Relaxed structures from a DFT study of the aqueous cleavage of the Si-H bond of SiF3-H by HF2⁻; 3 further explicit waters

They can include metastable forms and fragments. Learned potentials proposed many of the starting structures.

The reactants' complex (5 F, 8 H, 3 O and 1 Si atoms, charge -1, singlet), relaxed in B3LYP-D4 in a continuum of water:
17
pbc="F F F"
F 0.048 -1.86 2.286
Si 0.273 -2.447 0.827
F -1.134 -2.925 0.261
F 0.814 -1.281 -0.105
H 1.214 -3.555 0.862
F -1.886 0.038 0.725
F -1.879 0.067 -1.558
O 0.464 0.922 -2.501
O 0.047 1.458 1.868
O 1.77 2.048 -0.275
H -1.883 0.048 -0.422
H 0.272 1.593 -3.173
H -0.421 0.616 -2.184
H 0.482 0.863 2.497
H -0.676 0.916 1.466
H 1.314 1.663 -1.057
H 1.18 1.838 0.483

The products' complex (5 F, 8 H, 3 O and 1 Si atoms, charge -1, singlet), relaxed in B3LYP-D4 in a continuum of water:
17
pbc="F F F"
F 1.577 -0.282 2.038
Si 0.886 0.736 0.884
F 0.093 1.689 -0.308
F 2.039 1.928 1.13
H -0.426 -1.346 3.778
F -0.17 1.359 2.044
F 1.758 -0.027 -0.337
O -0.843 -1.418 -1.845
O -0.441 -0.613 0.591
O -0.055 0.956 -2.912
H 0.021 1.328 -2.005
H -0.571 -0.621 -2.369
H -0.224 -2.12 -2.101
H -1.311 -0.396 0.961
H -0.587 -0.942 -0.361
H -0.757 1.469 -3.339
H -0.988 -1.7 4.15

An intermediate (5 F, 8 H, 3 O and 1 Si atoms, charge -1, singlet), relaxed in B3LYP-D4 in a continuum of water:
17
pbc="F F F"
F -2.243 1.673 1.362
Si -2.574 0.884 -0.125
F -2.69 2.35 -0.871
F -2.884 0.101 -1.612
H -3.782 0.27 0.463
F 0.016 -1.254 -1.676
F 3.111 -0.247 0.846
O 0.719 0.668 1.84
O 2.591 -1.578 -1.102
O -1.039 0.18 -0.104
H 2.736 -2.522 -0.931
H 1.629 -1.488 -1.321
H 1.603 0.387 1.519
H -0.477 -0.618 -0.996
H 2.895 -0.822 0.029
H 0.807 1.614 2.03
H -0.418 0.401 0.649

An intermediate (5 F, 8 H, 3 O and 1 Si atoms, charge -1, singlet), relaxed in B3LYP-D4 in a continuum of water:
17
pbc="F F F"
F 1.117 1.958 0.286
Si 2.111 0.718 0.724
F 1.319 -0.649 1.159
F 2.098 1.263 2.329
H 3.577 0.817 0.664
F -1.064 -2.472 -0.731
F 2.101 0.172 -0.921
O -2.264 -0.783 1.127
O -0.277 -0.581 -1.982
O -1.59 1.316 -0.558
H 0.644 -0.382 -1.697
H -1.762 -0.783 1.957
H -1.847 -1.482 0.581
H -0.806 0.164 -1.582
H -0.699 -1.677 -1.29
H -0.796 1.743 -0.191
H -1.86 0.658 0.127

An intermediate (5 F, 8 H, 3 O and 1 Si atoms, charge -1, singlet), relaxed in B3LYP-D4 in a continuum of water:
17
pbc="F F F"
F -0.177 2.321 2.233
Si 0.14 1.915 0.599
F -0.814 3.215 0.031
F 0.411 1.378 -1.052
H 1.408 2.714 0.57
F 1.063 0.49 1.165
F -1.276 0.91 0.612
O -1.778 -1.693 0.41
O 1.153 -0.935 -2.131
O 0.764 -1.829 0.225
H -0.257 -1.928 0.314
H -1.725 -0.715 0.53
H -2.163 -2.039 1.231
H 0.867 -0.031 -1.851
H 0.504 -1.222 -2.793
H 0.934 -1.615 -0.77
H 0.947 -0.936 0.676

An intermediate (5 F, 8 H, 3 O and 1 Si atoms, charge -1, singlet), relaxed in B3LYP-D4 in a continuum of water:
17
pbc="F F F"
F -0.56 0.021 -3.041
Si 0.436 -0.418 -1.735
F -0.102 0.969 -0.903
F 1.291 -0.88 -0.289
H 0.687 -1.767 -2.316
F 1.791 0.355 -2.362
F -1.714 -0.792 1.685
O 0.576 2.407 1.314
O -1.221 -1.261 -0.902
O 0.526 -0.163 2.152
H -0.721 -0.499 1.951
H -0.175 2.964 1.571
H 0.325 2.024 0.447
H -1.214 -2.229 -0.987
H -1.426 -1.072 0.05
H 0.557 0.825 2.05
H 0.946 -0.483 1.316

An intermediate (5 F, 8 H, 3 O and 1 Si atoms, charge -1, singlet), relaxed in B3LYP-D4 in a continuum of water:
17
pbc="F F F"
F 1.627 1.96 -1.586
Si -0.059 2.081 -1.747
F -1.753 2.09 -1.837
F 0.046 1.708 -3.342
H -0.035 3.489 -1.318
F -1.914 -1.896 1.802
F -2.22 -0.311 0.147
O 1.768 -0.479 0.364
O -0.187 0.742 -0.667
O 0.753 -2.309 2.062
H -2.057 -1.175 1.051
H 1.424 -1.16 1.005
H 2.331 0.114 0.886
H 0.64 0.267 -0.247
H -1.087 0.314 -0.34
H -0.224 -2.221 1.988
H 0.947 -3.216 1.779
